Relaxed point defects in GeMg3S4 (Cmmm)

Each is one defect in a periodic cell, named by the atoms that it adds and removes. Nearby atoms may have rearranged, and its site needn't be the most stable one. Unless it was free, the lattice is the bulk crystal's, which may come from another functional.

S in place of one Mg atom (Ge6Mg17S25, charge -4), relaxed in r2SCAN+rVV10:
48
Lattice="-3.719 5.2573 7.4383 -3.719 -5.2573 7.4383 7.438 0 7.4383" pbc="T T T"
Ge 0.051 0.072 3.747
Mg -1.836 -2.622 5.529
S 1.955 -0.016 5.526
S -2.01 -0.016 5.566
Mg -1.862 2.596 5.62
S 0.293 -2.863 6.886
Mg 3.693 -0.016 7.419
S 0.017 2.734 7.429
Ge -3.696 -5.18 7.497
S -3.7 -2.544 7.473
Ge -0.37 -0.514 7.783
Mg -1.831 2.864 9.239
Mg 1.507 -2.676 9.264
S -0.977 -2.11 9.33
S 2.017 -0.094 9.274
S 5.522 0.013 9.29
S -2.179 0.55 9.265
Mg 1.807 2.509 9.292
Ge -0.296 -0.558 10.915
S 3.746 -2.617 11.14
Mg -3.758 0.017 11.117
S -3.811 2.667 11.066
S 0.083 2.741 11.112
Mg -0.008 -5.238 11.18
Mg 3.664 -0.03 11.167
S 3.69 2.566 11.166
S -3.851 -2.567 11.265
S 0.278 -2.803 11.745
Mg -1.7 2.614 12.748
S -1.916 -0.135 12.914
S -5.56 0.015 12.973
Mg 1.857 2.633 12.997
Mg -1.897 -2.719 13.074
S 1.931 0.048 13.096
S 1.839 5.208 13.077
Mg 2.048 -2.575 13.234
Mg -3.729 -0.022 14.83
Ge 0 0.017 14.782
S 0.042 2.641 14.839
S 3.672 2.693 14.796
Mg 3.675 0.059 14.882
S -0.021 -2.684 15.061
S -5.527 0.012 16.729
S 1.845 0.01 16.731
S -1.984 0.066 16.742
Mg 1.85 2.654 16.695
Mg 1.9 -2.625 16.789
Ge -0.063 0.026 18.603

S in place of one Mg atom (Ge6Mg17S25, charge +1, atomic moments summing to 0.7 μB), loosely relaxed in r2SCAN+rVV10:
48
Lattice="-3.719 5.2573 7.4383 -3.719 -5.2573 7.4383 7.438 0 7.4383" pbc="T T T"
Ge -0.08 -0.001 3.773
Mg -1.882 -2.648 5.548
S -1.824 -0.006 5.466
Mg -1.885 2.646 5.542
S 1.894 0.004 5.588
S 5.555 -0.005 5.602
S -3.706 -2.584 7.418
S -0.014 -2.502 7.45
Mg 3.717 0 7.428
S -0.022 2.531 7.45
S -3.701 2.579 7.425
Ge 0.075 -0.002 7.549
S -1.894 -0.005 9.23
S 1.896 0.002 9.212
Mg -1.889 -2.582 9.317
Mg 1.891 -2.639 9.318
S 5.504 -0.002 9.303
Mg -1.897 2.567 9.327
Mg 1.894 2.634 9.322
S 0.007 -2.681 11.142
S 3.724 -2.608 11.142
Mg 3.716 -0.004 11.133
S 3.727 2.602 11.146
S 0.004 2.672 11.141
S -3.716 -2.594 11.152
Mg -3.73 -0.002 11.171
S -3.715 2.592 11.163
Mg 0.046 5.252 11.206
Ge -0.042 -0.003 11.26
S -5.698 0.002 12.849
Mg -1.831 -2.625 12.996
Mg 1.858 -2.615 13.009
S -1.864 -0.006 12.954
S 1.952 -0.003 12.975
Mg -1.835 2.623 13
Mg 1.857 2.609 13.009
S -0.002 -2.664 14.868
Ge -0.048 0 14.897
Mg 3.693 -0.004 14.865
S -0.006 2.661 14.862
S -3.937 -0.042 15.12
Mg 1.86 -2.634 16.714
S -5.37 -0.023 16.67
S 1.927 0.002 16.737
Mg 1.858 2.631 16.717
S -1.725 -0.004 16.887
Ge 0.045 -0.001 18.542
Ge -0.051 -0.005 22.217

S in place of one Mg atom (Ge6Mg17S25, charge -3, atomic moments summing to 0.6 μB), relaxed in r2SCAN+rVV10:
48
Lattice="-3.719 5.2573 7.4383 -3.719 -5.2573 7.4383 7.438 0 7.4383" pbc="T T T"
Ge 0.04 0.07 3.754
S 1.962 -0.004 5.522
Mg -1.85 -2.626 5.595
S -1.98 -0.033 5.6
Mg -1.862 2.586 5.649
S 0.337 -2.815 7.097
Mg 3.708 -0.031 7.413
S 0.018 2.709 7.442
Ge -3.709 -5.182 7.498
Ge -0.175 -0.494 7.666
S -1.798 -5.212 9.295
Mg 1.861 -2.704 9.289
S -1.33 -1.735 9.292
S 1.988 -0.108 9.276
S 5.502 0.008 9.301
S -2.365 0.537 9.295
Mg 1.821 2.536 9.282
Mg -1.778 2.857 9.265
Ge -0.206 -0.478 10.942
S 3.768 -2.627 11.117
S 3.692 2.554 11.148
S 0.062 2.714 11.119
Mg -3.813 0.005 11.187
Mg 3.694 -0.042 11.181
S -3.791 2.67 11.16
Mg -0.006 5.237 11.16
S -3.874 -2.568 11.283
S 0.29 -2.785 11.483
Mg -1.72 2.58 12.804
S -1.928 -0.117 12.926
Mg -1.897 -2.706 13.025
S -5.553 0.04 13.031
S 1.912 0.032 13.043
Mg 1.861 2.624 12.987
S 1.808 5.21 13.061
Mg 1.967 -2.634 13.155
S 3.668 -2.563 14.848
Ge 0.002 -0.02 14.812
Mg 3.632 0.029 14.835
S 3.67 2.684 14.809
Mg -3.725 -0.049 14.868
S 0.058 2.632 14.859
S -0.027 -2.698 14.971
S -1.932 -0.004 16.742
S 1.793 -0.009 16.73
Mg 1.896 2.645 16.719
Mg 1.904 -2.64 16.77
Ge -0.043 -0.017 18.592

S in place of one Ge atom (Ge5Mg18S25, charge +2), loosely relaxed in r2SCAN+rVV10:
48
Lattice="-3.719 5.2573 7.4383 -3.719 -5.2573 7.4383 7.438 0 7.4383" pbc="T T T"
S 0 -0.031 0.412
Ge 0 0.003 3.903
S -1.918 0.007 5.539
S 1.9 0.009 5.455
Mg -1.839 2.687 5.544
Mg -1.852 -2.676 5.554
Mg 3.729 0.005 7.347
S -0.031 -2.665 7.425
S -0.021 2.666 7.404
Mg -3.721 -0.031 7.463
Ge 0.019 -0.001 7.505
S -3.709 2.736 7.469
S 5.729 -0.02 9.078
S 2.03 0.006 9.243
Mg -1.849 -2.555 9.297
Mg 1.853 -2.643 9.277
S -1.9 0.008 9.268
Mg -1.835 2.564 9.303
Mg 1.859 2.648 9.273
S -0.024 -2.68 11.127
S -3.71 -2.603 11.125
S 3.727 -2.543 11.137
S -3.706 2.612 11.146
S -0.025 2.676 11.121
Mg -3.739 0.006 11.151
Ge -0.005 -0.012 11.208
S 3.737 2.555 11.152
Mg 3.583 0.007 11.276
S -5.526 0.005 12.935
Mg 1.841 -2.661 13.005
Mg -1.861 -2.61 13.005
S -1.877 0.003 12.956
Mg -1.864 2.618 13.005
Mg 1.841 2.664 12.998
S 1.85 5.25 12.998
S 1.891 0.013 13.079
Mg -3.727 0.002 14.765
S 0.007 -2.675 14.857
S 3.701 -2.707 14.89
Ge -0.035 0.01 14.913
S 0.01 2.68 14.853
S -5.75 0.007 16.527
Mg 1.832 -2.534 16.74
S -2.083 0 16.671
S 1.965 0.01 16.695
Mg 1.835 2.541 16.754
Mg -3.573 -0.005 18.687
Ge 0.021 0.004 18.708

S in place of one Ge atom (Ge5Mg18S25, charge +1, atomic moments summing to 0.7 μB), loosely relaxed in r2SCAN+rVV10:
48
Lattice="-3.719 5.2573 7.4383 -3.719 -5.2573 7.4383 7.438 0 7.4383" pbc="T T T"
S 0.009 0.002 0.469
Ge -0.01 0.004 3.889
S -1.873 0.003 5.491
S 1.898 0.005 5.49
Mg -1.878 -2.66 5.571
S 5.561 -0.005 5.601
Mg -1.877 2.669 5.569
S -0.015 -2.661 7.415
Mg 3.735 0.001 7.36
S -3.703 2.48 7.419
S -0.015 2.667 7.404
Ge -0.001 -0.001 7.486
S 5.738 -0.015 9.139
Mg 1.852 -2.641 9.279
Mg -1.873 -2.55 9.269
S -1.889 0 9.285
S 2.028 0.003 9.253
Mg -1.865 2.553 9.272
Mg 1.854 2.645 9.277
S -0.017 -2.682 11.129
S -3.718 -2.606 11.122
S 3.73 -2.551 11.12
S -3.713 2.609 11.135
S 3.734 2.559 11.132
S -0.017 2.685 11.119
Mg -3.735 0.002 11.158
Ge -0.01 -0.005 11.188
Mg 3.599 0.006 11.273
S -5.528 0.005 12.945
Mg 1.871 -2.656 13.028
Mg -1.86 -2.615 12.996
S -1.885 0.001 12.963
S 1.853 0.006 13.036
Mg -1.856 2.618 12.988
Mg 1.878 2.656 13.027
S 3.716 -2.474 14.844
Mg -3.731 0.002 14.77
S 0.002 -2.673 14.865
Ge -0.033 0.009 14.899
Mg 3.696 0.001 14.903
S 0 2.669 14.857
S -5.73 0.01 16.553
Mg 1.866 -2.54 16.707
S -2.075 0.001 16.694
S 1.899 0.007 16.743
Mg 1.872 2.547 16.711
Mg -3.579 -0.004 18.72
Ge 0.034 0.009 18.685

Mg in place of one S atom (Ge6Mg19S23, charge +2), relaxed in r2SCAN+rVV10:
48
Lattice="-3.719 5.2573 7.4383 -3.719 -5.2573 7.4383 7.438 0 7.4383" pbc="T T T"
Ge 0.09 0.35 4.1
Mg -1.777 -2.544 5.476
S -1.85 0.032 5.562
S 1.954 0.043 5.588
Mg -1.905 2.698 5.651
S -0.01 -2.689 7.427
S 0.001 2.692 7.444
Ge 0.06 -0.104 7.545
Mg 3.782 0.02 7.495
Mg -3.721 0.075 7.47
S -3.654 2.593 7.541
Mg -1.841 -2.749 9.29
Mg 1.878 -2.627 9.294
S -1.912 -0.194 9.292
S 1.91 -0.004 9.304
S 5.487 0.002 9.314
Mg -1.594 2.209 9.314
Mg 1.887 2.638 9.306
Mg -3.258 4.502 9.279
Mg -0.102 5.243 11.042
S -0.027 -2.686 11.143
Mg 3.763 0.01 11.144
Mg -3.685 0.083 11.128
S -3.619 2.608 11.061
S 3.718 -2.58 11.162
S -3.733 -2.548 11.224
Ge 0.055 -0.053 11.217
S 3.729 2.61 11.188
S 0.034 2.686 11.171
S 1.844 -5.235 13.026
Mg 1.822 -2.573 12.972
S -1.935 0.006 13.039
S 1.957 0.035 13.024
S -5.506 0.079 13.003
Mg -1.839 2.616 12.989
Mg 1.889 2.643 13.039
Mg -1.805 -2.56 13.088
Ge 3.763 -4.905 14.471
S 3.724 -2.547 14.801
S -0.009 2.689 14.843
S 0.02 -2.647 14.886
Mg -3.749 -0.019 14.911
Ge -0.008 0.024 14.852
Mg 1.831 -2.66 16.747
S -1.953 0.02 16.748
Mg 1.758 2.588 16.727
S 1.929 -0.034 16.754
Ge -0.016 -0.012 18.47

Mg in place of one S atom (Ge6Mg19S23, charge +4), relaxed in r2SCAN+rVV10:
48
Lattice="-3.719 5.2573 7.4383 -3.719 -5.2573 7.4383 7.438 0 7.4383" pbc="T T T"
Ge 0.137 0.377 4.033
Mg -1.764 -2.521 5.445
S -1.737 0.062 5.432
S 1.954 0.042 5.537
Mg -1.915 2.699 5.653
S 5.701 0.026 5.769
Ge -3.522 -4.854 7.117
S -0.044 -2.713 7.444
S -3.664 -2.545 7.409
Ge 0.083 -0.069 7.53
Mg 3.73 0.009 7.498
S -3.675 2.548 7.542
S -0.036 2.751 7.453
S -1.899 -0.121 9.222
Mg 1.856 -2.634 9.292
Mg -1.809 -2.515 9.305
S 1.866 0.008 9.287
S 5.331 0.003 9.324
Mg -1.594 2.236 9.325
Mg 1.884 2.657 9.308
Mg -3.692 4.289 9.282
S -3.629 2.561 11.044
S -0.036 -2.716 11.139
Mg -3.681 0.071 11.08
S -3.71 -2.556 11.181
S 3.686 -2.588 11.2
Ge 0.105 -0.012 11.182
Mg 3.724 -0.004 11.164
S 3.712 2.613 11.216
S 0.032 2.743 11.16
S -1.893 0.008 12.936
Mg 1.824 -2.58 12.998
S 1.956 0.006 13.033
S -5.505 0.085 13.029
Mg -1.843 2.613 12.969
Mg -1.801 -2.549 13.074
Mg 1.9 2.63 13.081
Mg -3.529 0.006 14.747
Ge 0.015 -0.019 14.823
S -0.051 2.687 14.815
S 0.003 -2.647 14.872
Mg 3.697 0.072 14.909
S 1.904 -0.081 16.745
Mg 1.563 2.454 16.72
Mg 1.781 -2.698 16.757
S -1.979 0.021 16.778
Ge -0.001 -0.053 18.497
Mg -3.496 0.018 18.767

Mg in place of one S atom (Ge6Mg19S23, charge -2), relaxed in r2SCAN+rVV10:
48
Lattice="-3.719 5.2573 7.4383 -3.719 -5.2573 7.4383 7.438 0 7.4383" pbc="T T T"
Ge 0.043 -0.051 3.394
Mg -1.975 -2.675 5.61
Mg -2.048 2.6 5.615
S -2.031 -0.062 5.669
S 1.826 -0.034 5.74
S 0.069 -2.655 7.28
Ge -0.137 -0.067 7.322
Mg 3.747 0.018 7.409
S -0.081 2.553 7.394
Ge -1.951 5.23 9.148
Mg 2.266 -2.357 9.214
Mg -2.01 2.567 9.233
Mg -0.07 -3.81 9.311
Mg -2.567 -2.603 9.257
S -2.084 -0.12 9.317
S 1.893 0.034 9.318
S 5.388 -0.024 9.311
Mg 1.751 2.614 9.263
S 3.705 -2.603 11.147
Ge -0.028 -0.076 11.144
Mg -3.865 -0.017 11.121
S -3.817 2.528 11.143
S -0.079 2.545 11.112
S 3.616 2.6 11.113
S -3.971 -2.581 11.232
Mg 3.729 0.006 11.165
S 0.006 -2.621 11.304
Mg -0.234 4.979 11.387
S -2.022 -0.076 12.935
S -5.659 0.002 12.887
S 1.861 0.014 12.904
Mg -1.914 2.542 12.915
S 1.686 5.198 12.945
Mg -1.989 -2.712 12.971
Mg 1.813 -2.723 13.006
Mg 1.877 2.629 13.002
Mg -3.9 -0.246 14.576
S 3.485 -2.549 14.766
Mg 3.608 -0.018 14.836
S 3.626 2.494 14.838
S 0.014 2.647 14.769
S -0.124 -2.668 14.868
Ge -0.046 -0.027 14.861
S -1.915 -0.014 16.602
Mg 1.705 -2.708 16.674
S 1.776 -0.013 16.667
Mg 1.911 2.667 16.666
Ge -0.07 -0.019 18.643

Mg in place of one S atom (Ge6Mg19S23, charge -4), loosely relaxed in r2SCAN+rVV10:
48
Lattice="-3.719 5.2573 7.4383 -3.719 -5.2573 7.4383 7.438 0 7.4383" pbc="T T T"
Ge 1.134 -0.037 3.094
Mg 3.632 0.223 4.282
Mg -2.023 -2.578 5.552
S -1.958 0.02 5.601
Mg -1.969 2.635 5.575
S 5.558 0.023 5.697
S 1.947 0.097 6.034
S -0.104 -2.575 7.405
Ge -0.105 0.055 7.388
S -0.094 2.712 7.465
Mg 3.795 0.006 7.607
Mg -1.97 -2.766 9.312
Mg 1.739 -2.605 9.273
S -2.046 -0.042 9.312
Mg -2.395 2.433 9.277
Mg 1.906 2.542 9.281
Mg -0.461 4.424 9.308
S 1.807 0.016 9.41
S 5.361 -0.011 9.397
Mg -3.828 -0.063 11.046
S 3.588 -2.597 11.122
S 3.625 2.6 11.148
S -0.071 -2.593 11.179
S -3.822 -2.542 11.203
Mg 3.714 0.01 11.181
Ge 0.022 0.051 11.195
S -3.921 2.444 11.212
S -0.056 2.726 11.166
S -5.658 -0.027 12.66
S -2.001 0.032 12.933
S 1.872 -0.002 12.943
Mg -2.014 2.825 12.917
Mg -2.007 -2.588 13.012
Mg 1.786 2.688 13.023
Mg 1.844 -2.636 13.062
Mg -3.915 0.244 14.351
S 3.624 -2.507 14.829
Mg 3.673 -0.042 14.818
S 3.531 2.432 14.79
S -0.058 -2.621 14.89
Ge -0.105 0.011 14.886
S -0.114 2.671 14.868
Ge -6.348 -0.025 15.565
S -1.984 0.045 16.625
S 1.776 -0.016 16.618
Mg 1.91 -2.763 16.743
Mg 1.792 2.741 16.716
Ge -0.074 0.009 18.595

Mg in place of one S atom (Ge6Mg19S23, charge +3, atomic moments summing to 0.3 μB), relaxed in r2SCAN+rVV10:
48
Lattice="-3.719 5.2573 7.4383 -3.719 -5.2573 7.4383 7.438 0 7.4383" pbc="T T T"
Ge 0.106 0.366 4.081
Mg -1.773 -2.527 5.461
S -1.802 0.053 5.506
S 1.954 0.041 5.563
Mg -1.913 2.7 5.651
S -0.03 -2.702 7.435
S -3.686 -2.543 7.385
S -0.009 2.711 7.437
Ge 0.07 -0.086 7.543
Mg 3.759 0.012 7.494
Mg -3.721 0.076 7.467
S -3.671 2.573 7.542
Mg -1.829 -2.615 9.293
Mg 1.865 -2.634 9.291
S -1.899 -0.146 9.262
S 1.888 0.001 9.298
S 5.402 -0.007 9.32
Mg -1.589 2.246 9.311
Mg 1.888 2.647 9.304
Mg -3.501 4.383 9.292
S -0.035 -2.702 11.137
Mg -3.68 0.078 11.104
S -3.633 2.583 11.057
S -3.721 -2.551 11.198
S 3.698 -2.588 11.18
Ge 0.082 -0.029 11.197
Mg 3.743 0 11.156
S 3.721 2.607 11.201
S 0.035 2.705 11.167
Mg 1.822 -2.579 12.983
S -1.915 0.009 12.991
S 1.955 0.02 13.031
S -5.505 0.08 13.011
Mg -1.844 2.613 12.979
S 1.906 -5.233 13.106
Mg -1.799 -2.553 13.08
Mg 1.895 2.638 13.059
Ge 3.849 -4.88 14.512
Mg -3.632 -0.011 14.819
Ge 0.009 0.003 14.836
S -0.032 2.684 14.83
S 0.015 -2.651 14.879
S 1.92 -0.056 16.748
Mg 1.66 2.523 16.722
Mg 1.806 -2.682 16.752
S -1.968 0.016 16.759
Ge -0.011 -0.034 18.48
Mg -3.628 0.001 18.65

Mg in place of one S atom (Ge6Mg19S23, charge +1, atomic moments summing to 0.5 μB), relaxed in r2SCAN+rVV10:
48
Lattice="-3.719 5.2573 7.4383 -3.719 -5.2573 7.4383 7.438 0 7.4383" pbc="T T T"
Ge 0.241 0.364 4.098
Mg -1.789 -2.494 5.478
S 2.019 0.045 5.639
S 5.529 0.005 5.556
Mg -1.905 2.632 5.635
S -1.998 0.025 5.657
S -0.024 -2.684 7.422
S -0.004 2.677 7.432
Ge 0.026 -0.08 7.478
Mg 3.827 0.018 7.506
Mg -3.732 0.066 7.463
S -3.655 2.605 7.554
Mg -1.843 -2.749 9.298
Mg 1.861 -2.627 9.295
S -1.911 -0.203 9.29
S 1.918 -0.001 9.302
S 5.522 0 9.334
Mg -1.62 2.19 9.292
Mg 1.878 2.635 9.298
Mg -3.179 4.561 9.278
S -0.024 -2.692 11.142
Mg -3.663 0.082 11.114
S -3.613 2.617 11.069
Mg -0.099 5.243 11.066
S 3.715 -2.588 11.156
S -3.723 -2.523 11.227
Ge 0.051 -0.032 11.217
Mg 3.77 0.004 11.163
S 3.717 2.608 11.177
S 0.01 2.666 11.154
S -5.518 0.067 12.926
Mg 1.828 -2.606 12.979
S -1.945 0.012 13.048
S 1.902 0.034 13.02
Mg -1.846 2.616 12.997
Mg 1.884 2.66 13.039
Mg -1.797 -2.552 13.085
Ge 3.865 -4.908 14.467
S 3.72 -2.555 14.819
S 0.023 -2.645 14.894
Mg -3.827 -0.019 14.919
Ge -0.034 0.023 14.86
S -0.01 2.681 14.851
S -1.997 0.011 16.721
S 1.936 -0.03 16.748
Mg 1.789 2.612 16.735
Mg 1.847 -2.671 16.753
Ge -0.027 -0.021 18.474

Mg in place of one S atom (Ge6Mg19S23, charge -1, atomic moments summing to 0.5 μB), relaxed in r2SCAN+rVV10:
48
Lattice="-3.719 5.2573 7.4383 -3.719 -5.2573 7.4383 7.438 0 7.4383" pbc="T T T"
Ge -0.067 -0.051 3.428
Mg -1.974 -2.671 5.616
S 1.884 -0.035 5.609
Mg -2.057 2.602 5.632
S -2.052 -0.057 5.669
S 0.08 -2.652 7.212
Ge -0.121 -0.08 7.277
Mg 3.734 0.005 7.399
S -0.073 2.548 7.394
Ge -2.091 5.245 9.061
Mg -0.174 -3.745 9.235
Mg 2.266 -2.427 9.232
Mg -2.013 2.541 9.221
Mg -2.626 -2.528 9.302
S -2.042 -0.111 9.303
S 1.902 -0.003 9.295
S 5.403 -0.022 9.334
Mg 1.757 2.596 9.254
Ge -0.049 -0.07 11.103
Mg -3.866 -0.005 11.137
S -3.814 2.534 11.123
S -0.086 2.579 11.078
S 3.597 2.584 11.125
S 3.71 -2.607 11.169
Mg 3.705 -0.005 11.17
S 0.002 -2.668 11.29
S -3.995 -2.579 11.256
Mg 0.023 5.031 11.409
S -1.984 -0.076 12.914
S -5.648 0.004 12.936
Mg -1.892 2.576 12.877
Mg -1.987 -2.721 12.968
Mg 1.819 -2.729 13.021
S 1.796 -0.003 12.955
Mg 1.89 2.629 13.026
S 1.796 5.199 13.051
Mg -3.813 -0.265 14.582
S 3.489 -2.555 14.786
Ge -0.015 -0.031 14.829
Mg 3.602 -0.023 14.845
S 0.015 2.644 14.766
S -0.128 -2.676 14.865
S 3.628 2.489 14.853
Mg 1.678 -2.696 16.681
S -2.037 0.017 16.68
S 1.781 -0.018 16.68
Mg 1.9 2.651 16.667
Ge -0.039 -0.023 18.687

Mg in place of one S atom (Ge6Mg19S23, charge -3, atomic moments summing to 0.5 μB), loosely relaxed in r2SCAN+rVV10:
48
Lattice="-3.719 5.2573 7.4383 -3.719 -5.2573 7.4383 7.438 0 7.4383" pbc="T T T"
Ge 0.91 -0.022 3.155
Mg 3.687 0.252 4.269
Mg -2.021 -2.583 5.553
S -1.971 0.021 5.592
Mg -1.97 2.634 5.566
S 5.572 0.026 5.704
S 1.949 0.072 5.967
Ge -0.128 0.05 7.35
S -0.095 -2.568 7.398
S -0.065 2.706 7.45
Mg 3.786 0.002 7.582
Mg -2.461 2.417 9.223
Mg -1.994 -2.698 9.288
Mg 1.747 -2.603 9.273
S -2.046 -0.034 9.292
Mg 1.954 2.531 9.262
S 1.808 0.012 9.388
S 5.356 -0.009 9.382
Mg -0.458 4.285 9.388
S 3.586 -2.591 11.129
Mg -3.822 -0.052 11.062
Ge -0.002 0.045 11.149
S 3.637 2.605 11.145
S -0.087 -2.591 11.162
S -3.811 -2.546 11.186
Mg 3.706 0.01 11.167
S -3.908 2.467 11.198
S -0.048 2.708 11.2
S -5.644 -0.018 12.717
S -1.993 0.04 12.927
S 1.824 0.012 12.944
Mg -1.986 -2.583 13.011
Mg 1.787 2.701 13.015
Mg -1.994 2.761 12.952
Mg 1.852 -2.63 13.061
Mg -3.856 0.227 14.424
S 3.615 -2.498 14.824
Mg 3.652 -0.032 14.799
S 3.514 2.455 14.762
S -0.048 -2.626 14.867
Ge -0.061 0.017 14.885
S -0.117 2.664 14.872
Ge -6.18 0.012 15.696
S -2.038 0.042 16.645
S 1.778 -0.008 16.632
Mg 1.899 -2.761 16.725
Mg 1.766 2.746 16.711
Ge -0.05 0.011 18.617

Ge in place of one S atom (Ge7Mg18S23, charge -2), relaxed in r2SCAN+rVV10:
48
Lattice="-3.719 5.2573 7.4383 -3.719 -5.2573 7.4383 7.438 0 7.4383" pbc="T T T"
Ge 0.159 0.003 0.17
Ge 0.161 0 3.516
S 5.436 -0.003 5.479
Mg -1.873 -2.605 5.589
S 1.921 0.005 5.634
Mg -1.872 2.604 5.59
S -1.992 -0.005 5.686
Ge -0.004 -0.003 7.337
S 0.03 -2.643 7.416
Mg 3.754 0.002 7.428
S 0.025 2.645 7.403
Mg -1.881 -2.595 9.297
Mg 1.846 -2.614 9.292
S -1.959 -0.003 9.332
S 1.951 0.009 9.312
S 5.467 -0.005 9.311
Mg -1.882 2.6 9.292
Mg 1.845 2.615 9.29
S 3.709 -2.594 11.139
S 0.022 -2.637 11.182
S -3.769 -2.545 11.184
Mg -3.729 0 11.156
Ge 0.045 0.001 11.169
Mg 3.752 0.001 11.181
S -3.764 2.546 11.195
S 0.012 2.635 11.167
S 3.716 2.599 11.153
Mg -1.873 -2.636 12.994
Mg 1.861 -2.648 13.019
S -5.526 0.005 12.978
S -1.918 -0.001 13.009
S 1.921 0.005 12.977
Mg -1.872 2.637 12.994
Mg 1.861 2.647 13.02
S 3.667 -2.556 14.847
Mg -3.698 -0.002 14.827
S -0.004 -2.661 14.884
Ge -0.012 0 14.914
Mg 3.704 -0.001 14.899
S 3.672 2.55 14.857
S -0.01 2.666 14.877
Mg 1.869 -2.642 16.738
Ge -5.509 0.009 16.717
S -1.885 -0.01 16.687
S 1.896 0.002 16.719
Mg 1.87 2.641 16.739
Mg -3.714 0 18.593
Ge -0.018 0.001 18.657

Ge in place of one S atom (Ge7Mg18S23, charge -1, atomic moments summing to 0.7 μB), loosely relaxed in r2SCAN+rVV10:
48
Lattice="-3.719 5.2573 7.4383 -3.719 -5.2573 7.4383 7.438 0 7.4383" pbc="T T T"
Ge 0.187 0.02 3.562
Mg -1.867 -2.597 5.573
S -1.98 -0.016 5.648
S 1.917 0.013 5.583
S 5.502 -0.016 5.568
Mg -1.881 2.598 5.592
S 0.026 -2.643 7.407
Ge -0.008 -0.013 7.352
Mg 3.746 -0.003 7.443
S 0.023 2.634 7.396
Ge -3.516 -5.192 7.569
Ge -1.819 -5.228 9.278
Mg -1.877 -2.578 9.294
Mg 1.838 -2.623 9.288
S -1.944 -0.015 9.309
S 1.924 0.006 9.302
S 5.485 -0.004 9.301
Mg -1.856 2.601 9.294
Mg 1.84 2.614 9.288
S 3.697 -2.599 11.139
S -3.776 -2.554 11.181
S 0.018 -2.65 11.178
Mg -3.731 0.005 11.151
Ge 0.039 0 11.167
Mg 3.744 -0.002 11.163
S -3.752 2.556 11.183
S 0.023 2.624 11.182
S 3.706 2.599 11.157
Mg 0.044 5.24 11.208
Mg -1.872 -2.633 12.991
Mg 1.853 -2.639 13.015
S -5.57 0.018 13.006
S -1.926 -0.01 13.01
S 1.901 0.009 12.998
Mg -1.873 2.631 12.992
Mg 1.869 2.632 13.036
S 3.666 -2.584 14.841
Mg -3.698 -0.012 14.813
S -0.009 -2.662 14.881
Ge -0.011 -0.004 14.903
Mg 3.707 0.013 14.881
S 3.691 2.572 14.871
S -0.021 2.659 14.872
Mg 1.851 -2.648 16.743
S -1.934 -0.016 16.72
S 1.899 0.008 16.725
Mg 1.866 2.652 16.736
Ge -0.016 -0.002 18.619
